Relaxed structures from a DFT study of the aqueous equilibrium [La(H2O)9]³⁺ + C6H4O2²⁻ ⇌ [La(C6H4O2)(H2O)6]⁺ + 3 H2O; ligand, in any protonation state: catecholate

They can include metastable forms and fragments. Learned potentials proposed many of the starting structures.

A dissolved species (6 C, 18 H, 1 La and 9 O atoms, charge +1, singlet), relaxed in B3LYP-D4 in a continuum of water:
34
pbc="F F F"
La -0.189 0.929 -0.932
O -1.102 -1.06 0.302
C -0.346 -1.61 1.263
C -0.711 -2.781 1.943
C 0.104 -3.322 2.952
C 1.301 -2.687 3.291
C 1.684 -1.513 2.621
C 0.884 -0.956 1.609
O 1.218 0.161 0.952
H -1.653 -3.268 1.671
H -0.204 -4.237 3.468
H 1.943 -3.099 4.075
H 2.62 -1.008 2.88
O -1.373 3.259 -1.479
O -0.088 1.344 -3.584
O 0.364 2.632 1.145
O -2.504 1.146 0.634
O -2.058 -0.602 -2.14
O 2.086 2.184 -1.507
O 1.336 -1.004 -1.953
H -2.132 3.491 -0.921
H -1.694 3.342 -2.39
H 0.786 1.549 -3.952
H -0.425 0.615 -4.129
H 1.03 3.317 0.98
H 0.866 1.831 1.44
H -2.213 0.213 0.796
H -2.305 1.624 1.454
H -2.949 -0.226 -2.214
H -2.074 -1.163 -1.335
H 2.674 2.323 -0.748
H 2.638 1.745 -2.174
H 1.516 -1.698 -1.298
H 0.97 -1.472 -2.719

A dissolved species (6 C, 16 H, 1 La and 8 O atoms, charge +1, singlet), relaxed in B3LYP-D4 in a continuum of water:
31
pbc="F F F"
La 1.333 0.423 -0.472
O -0.441 0.845 1.132
C -1.453 -0.023 1.244
C -2.514 0.148 2.149
C -3.555 -0.791 2.236
C -3.546 -1.919 1.412
C -2.494 -2.109 0.5
C -1.445 -1.183 0.399
O -0.419 -1.33 -0.453
H -2.511 1.035 2.79
H -4.368 -0.634 2.95
H -4.352 -2.656 1.473
H -2.475 -2.99 -0.15
O 3.104 1.457 -2.213
O 1.196 2.916 0.559
O -0.254 1.903 -2.022
O 2.025 -2.13 0.218
O 0.939 -0.886 -2.789
O 3.203 0.66 1.371
H 3.643 2.201 -1.899
H 2.754 1.746 -3.07
H 0.953 3.613 -0.07
H 0.363 2.673 1.011
H -0.591 1.427 -2.797
H -1.046 2.216 -1.557
H 1.069 -2.274 0.017
H 2.514 -2.654 -0.434
H 1.63 -1.508 -3.067
H 0.242 -1.437 -2.382
H 3.086 1.385 2.006
H 3.41 -0.121 1.908

A dissolved species (6 C, 14 H, 1 La and 7 O atoms, charge +1, singlet), relaxed in B3LYP-D4 in a continuum of water:
28
pbc="F F F"
La 0.019 -1.498 -0.629
O -1.539 0.295 -0.62
C -1.217 1.468 -0.058
C -2.125 2.531 0.068
C -1.743 3.748 0.657
C -0.44 3.914 1.131
C 0.484 2.861 1.016
C 0.122 1.638 0.432
O 0.973 0.61 0.299
H -3.144 2.393 -0.308
H -2.47 4.561 0.742
H -0.133 4.858 1.59
H 1.509 2.98 1.383
O -1.02 -1.674 1.807
O 2.083 -1.742 1.063
O -0.519 -4.071 -0.115
O -0.301 -2.306 -3.121
O 2.018 -0.259 -1.98
H -0.432 -2.062 2.474
H -1.262 -0.803 2.161
H 2.105 -0.769 1.169
H 2.94 -1.981 0.677
H -0.711 -4.308 0.806
H 0.102 -4.748 -0.427
H 0.399 -2.118 -3.766
H -0.569 -3.223 -3.291
H 2.903 -0.655 -1.944
H 1.967 0.363 -1.215

A dissolved species (6 C, 10 H, 1 La and 5 O atoms, charge +1, singlet), relaxed in B3LYP-D4 in a continuum of water:
22
pbc="F F F"
La -1.628 1.273 -0.929
O 0.414 0.71 0.153
C 0.711 -0.584 0.338
C 1.888 -1.028 0.958
C 2.144 -2.401 1.122
C 1.219 -3.342 0.664
C 0.033 -2.916 0.041
C -0.24 -1.551 -0.13
O -1.352 -1.082 -0.714
H 2.606 -0.282 1.313
H 3.068 -2.725 1.609
H 1.412 -4.412 0.788
H -0.698 -3.646 -0.321
O -0.467 3.561 -0.342
O -0.365 1.742 -3.185
O -2.866 1.768 1.331
H -1.017 4.329 -0.118
H 0.239 3.547 0.324
H 0.184 1.018 -3.528
H 0.213 2.522 -3.193
H -2.498 2.479 1.881
H -2.998 1.021 1.937

A dissolved species (6 C, 20 H, 1 La and 10 O atoms, charge +1, singlet), relaxed in B3LYP-D4 in a continuum of water:
37
pbc="F F F"
La 0.278 0.187 -1.452
O 1.067 -1.805 1.682
C 0.216 -1.008 2.411
C -0.462 -1.559 3.495
C -1.362 -0.778 4.236
C -1.572 0.556 3.878
C -0.89 1.109 2.785
C 0.022 0.348 2.024
O 0.662 0.832 0.967
H -0.283 -2.606 3.752
H -1.89 -1.217 5.086
H -2.27 1.176 4.448
H -1.049 2.153 2.5
O 2.498 -1.158 -0.718
O -0.56 2.653 -0.679
O 2.398 1.799 -0.88
O -1.271 0.122 -3.377
O 0.707 -1.58 -3.554
O -2.116 0.044 -0.253
O 0.777 1.704 -3.688
O -0.356 -2.315 -0.739
H 1.581 -1.264 1.047
H 3.323 -0.652 -0.791
H 2.691 -2.031 -1.094
H -1.525 2.721 -0.602
H -0.25 2.367 0.209
H 2.295 2.718 -1.173
H 2.153 1.802 0.066
H -2.237 0.124 -3.362
H -0.14 -1.131 -3.82
H 1.366 -1.291 -4.204
H -2.031 0.238 0.698
H -2.442 -0.869 -0.288
H 0.661 2.656 -3.543
H -0.127 1.351 -3.901
H 0.072 -2.976 -1.305
H 0.067 -2.417 0.139

A dissolved species (6 C, 20 H, 1 La and 10 O atoms, charge +1, singlet), relaxed in B3LYP-D4 in a continuum of water:
37
pbc="F F F"
La 1.353 -0.267 0.762
O -2.35 0.141 0.94
C -2.649 0.356 -0.35
C -3.98 0.567 -0.758
C -4.325 0.796 -2.097
C -3.323 0.818 -3.07
C -1.989 0.611 -2.691
C -1.621 0.379 -1.353
O -0.333 0.185 -1.032
H -4.756 0.548 0.015
H -5.372 0.955 -2.371
H -3.57 0.995 -4.121
H -1.193 0.626 -3.442
O -0.319 1.494 1.706
O 1.792 1.698 -1.154
O 1.399 -0.727 3.386
O 2.304 -2.737 1.155
O 3.907 -0.433 0.043
O -0.701 -1.763 1.382
O 2.746 1.644 2.002
O 1.302 -1.778 -1.547
H -1.191 1.021 1.443
H -0.343 1.601 2.669
H 1.681 2.589 -0.789
H 0.878 1.389 -1.387
H 1.553 0.057 3.935
H 0.576 -1.115 3.722
H 2.102 -3.239 0.349
H 1.879 -3.231 1.874
H 4.209 -1.336 -0.143
H 4.157 0.085 -0.738
H -1.436 -1.074 1.183
H -0.841 -2.49 0.758
H 3.595 1.847 1.58
H 2.283 2.495 2.056
H 0.575 -1.128 -1.731
H 2.001 -1.578 -2.189

A dissolved species (6 C, 18 H, 1 La and 9 O atoms, charge +1, singlet), relaxed in B3LYP-D4 in a continuum of water:
34
pbc="F F F"
La -0.29 -0.775 -1.139
O 1.273 0.852 -0.061
C 0.976 1.299 1.167
C 1.887 2.018 1.956
C 1.541 2.465 3.242
C 0.27 2.194 3.753
C -0.657 1.477 2.978
C -0.332 1.023 1.69
O -1.193 0.342 0.92
H 2.881 2.223 1.545
H 2.271 3.022 3.837
H -0.009 2.535 4.754
H -1.656 1.26 3.368
O -0.018 -3.291 -1.969
O 2.407 -1.251 -1.173
O -2.514 -1.801 -0.015
O -2.207 1.198 -1.36
O 0.743 1.205 -2.675
O -1.432 -1.057 -3.538
O 0.472 -2.246 0.963
H -1.796 -1.93 -3.753
H 1.407 -2.494 0.879
H -1.838 2.023 -1.71
H 1.204 1.501 -1.86
H -2.458 -1.107 0.675
H -0.8 -3.671 -2.399
H 2.856 -1.056 -2.01
H 0.229 -3.933 -1.284
H 2.421 -0.407 -0.66
H -2.145 -0.43 -3.735
H -2.023 1.215 -0.388
H 0.43 -1.718 1.776
H 1.446 0.951 -3.294
H -3.348 -1.637 -0.481

A dissolved species (6 C, 16 H, 1 La and 8 O atoms, charge +1, singlet), relaxed in B3LYP-D4 in a continuum of water:
31
pbc="F F F"
La 1.096 0.713 0.507
O -1.314 0.632 0.359
C -1.91 -0.264 -0.436
C -3.305 -0.365 -0.566
C -3.89 -1.32 -1.415
C -3.079 -2.191 -2.146
C -1.681 -2.108 -2.03
C -1.079 -1.161 -1.188
O 0.25 -1.044 -1.049
H -3.932 0.322 0.011
H -4.979 -1.376 -1.498
H -3.525 -2.938 -2.81
H -1.036 -2.784 -2.599
O 1.977 0.704 -2.074
O 2.497 -1.61 0.311
O 3.31 1.386 1.897
O 0.918 -0.731 2.729
O -0.196 2.206 2.331
O 1.371 3.219 -0.238
H 0.024 -0.855 3.086
H 0.752 3.86 0.147
H -1.076 1.868 2.079
H 3.318 -1.577 -0.204
H 3.436 2.332 2.073
H 1.388 -0.086 -2.132
H 2.875 0.373 -2.232
H -0.083 1.96 3.262
H 1.371 3.402 -1.191
H 1.802 -1.891 -0.323
H 1.261 -1.628 2.586
H 3.441 0.952 2.754

A dissolved species (6 C, 14 H, 1 La and 7 O atoms, charge +1, singlet), relaxed in B3LYP-D4 in a continuum of water:
28
pbc="F F F"
La -0.165 -0.101 1.37
O 0.892 -0.994 -0.631
C 0.75 -0.319 -1.778
C 1.258 -0.767 -3.007
C 1.083 -0.016 -4.183
C 0.394 1.197 -4.137
C -0.125 1.663 -2.915
C 0.038 0.928 -1.73
O -0.439 1.328 -0.545
H 1.797 -1.72 -3.032
H 1.488 -0.387 -5.128
H 0.254 1.789 -5.046
H -0.667 2.613 -2.869
O 1.528 -2.154 1.754
O 1.709 0.872 2.958
O -1.506 -0.913 3.585
O -2.266 -1.502 0.616
O -1.277 2.097 2.369
H 1.823 1.834 2.999
H -1.075 -0.717 4.432
H 1.672 -2.275 0.796
H -3.114 -1.326 1.054
H -1.923 1.99 3.085
H -1.743 -1.853 3.637
H -1.688 2.716 1.744
H 2.605 0.511 2.866
H -2.464 -1.498 -0.334
H 1.161 -2.994 2.071

A dissolved species with 12 outer waters (6 C, 42 H, 1 La and 21 O atoms, charge +1, singlet), relaxed in B3LYP-D4 in a continuum of water:
70
pbc="F F F"
La 0.229 0.437 -0.286
O -0.494 -0.758 1.777
C 0.432 -1.084 2.702
C 0.106 -1.711 3.911
C 1.106 -2.053 4.838
C 2.443 -1.769 4.55
C 2.786 -1.143 3.34
C 1.799 -0.792 2.404
O 2.07 -0.198 1.24
H -0.945 -1.929 4.121
H 0.833 -2.54 5.777
H 3.229 -2.033 5.263
H 3.831 -0.918 3.108
O -1.749 2.2 -0.367
O -0.03 0.94 -2.958
O 0.602 2.535 1.393
O -2.737 0.439 2.64
O -1.993 -0.953 -0.99
O 2.415 1.634 -1.303
O 1.165 -1.813 -1.245
H -2.637 1.783 -0.333
H -1.694 2.739 -1.185
H 0.825 0.692 -3.372
H -0.701 0.333 -3.348
H 0.784 3.237 0.714
H 1.428 2.433 1.891
H -1.912 -0.045 2.358
H -2.414 1.35 2.827
H -2.764 -0.444 -0.627
H -1.975 -1.786 -0.466
H 3.216 1.331 -0.808
H 2.547 1.325 -2.221
H 1.085 -2.599 -0.648
H 0.915 -2.093 -2.16
O -3.87 0.587 0.183
H -4.852 0.519 0.157
H -3.585 0.526 1.133
O -1.571 2.955 3.065
H -0.797 2.861 2.461
H -2.089 3.683 2.691
O 4.321 0.374 0.16
H 4.99 0.744 0.754
H 3.519 0.112 0.728
O 0.916 -3.855 0.546
H -0.034 -3.672 0.745
H 1.391 -3.534 1.329
O 3.818 -1.397 -1.959
H 4.189 -0.806 -1.269
H 2.926 -1.628 -1.609
O -1.629 -2.927 0.89
H -1.266 -2.098 1.337
H -2.329 -3.27 1.464
O -1.792 -1.035 -3.665
H -2.627 -0.999 -4.154
H -2.021 -1.098 -2.701
O 2.512 0.131 -3.783
H 3.045 0.428 -4.536
H 3.108 -0.425 -3.213
O 0.71 -2.22 -3.914
H 1.289 -1.455 -4.1
H -0.203 -1.863 -3.976
O -6.627 0.393 -0.001
H -7.092 1.113 0.456
H -6.982 -0.416 0.401
O -0.849 3.506 -2.616
H -0.533 2.623 -2.931
H -1.219 3.96 -3.386
O 1.208 4.079 -0.773
H 0.458 4.041 -1.405
H 1.766 3.315 -1.041

A dissolved species with 12 outer waters (6 C, 42 H, 1 La and 21 O atoms, charge +1, singlet), relaxed in B3LYP-D4 in a continuum of water:
70
pbc="F F F"
La -0.093 0.384 -0.078
O -0.926 -1.633 1.179
C -0.147 -2.183 2.115
C -0.44 -3.414 2.725
C 0.41 -3.97 3.695
C 1.572 -3.294 4.072
C 1.882 -2.058 3.48
C 1.044 -1.489 2.509
O 1.32 -0.318 1.912
H -1.351 -3.938 2.42
H 0.157 -4.932 4.15
H 2.241 -3.718 4.826
H 2.787 -1.515 3.77
O -1.369 2.606 -0.574
O 0.122 0.911 -2.67
O 0.203 2.046 2.158
O -2.64 0.313 1.476
O -1.893 -1.116 -1.383
O 2.234 1.649 -0.448
O 1.452 -1.502 -0.981
H -1.937 3.026 0.115
H -1.938 2.55 -1.38
H 1.041 1.128 -2.95
H -0.179 0.187 -3.256
H 0.796 2.787 1.886
H 0.776 1.286 2.419
H -2.155 -0.546 1.601
H -2.506 0.846 2.287
H -2.795 -0.736 -1.55
H -1.994 -1.793 -0.69
H 2.927 1.19 0.086
H 2.537 1.628 -1.386
H 2.182 -1.898 -0.452
H 1.531 -1.873 -1.887
O 1.766 3.948 0.956
H 2.583 4.254 1.376
H 2.041 3.213 0.356
O 1.604 -2.461 -3.572
H 0.686 -2.177 -3.813
H 1.632 -3.422 -3.69
O -5.154 0.489 0.56
H -4.257 0.371 0.973
H -5.708 -0.211 0.938
O 2.775 1.478 -3.115
H 3.214 0.652 -3.453
H 3.094 2.208 -3.666
O 3.558 -2.5 0.526
H 3.123 -2.863 1.315
H 3.826 -1.594 0.807
O 3.796 -0.86 -3.992
H 3.035 -1.479 -3.88
H 4.486 -1.2 -3.403
O -3.033 3.76 1.3
H -2.792 3.325 2.151
H -2.834 4.699 1.432
O -2.134 2.244 3.407
H -2.136 2.337 4.371
H -1.185 2.243 3.115
O -0.86 -1.418 -3.872
H -1.331 -1.486 -3.005
H -1.528 -1.543 -4.562
O -4.259 0.049 -1.926
H -4.889 -0.431 -2.483
H -4.707 0.189 -1.046
O 3.756 0.153 1.252
H 4.292 0.532 1.964
H 2.832 -0.02 1.642
O -2.989 2.33 -2.776
H -3.637 3.046 -2.859
H -3.519 1.534 -2.526
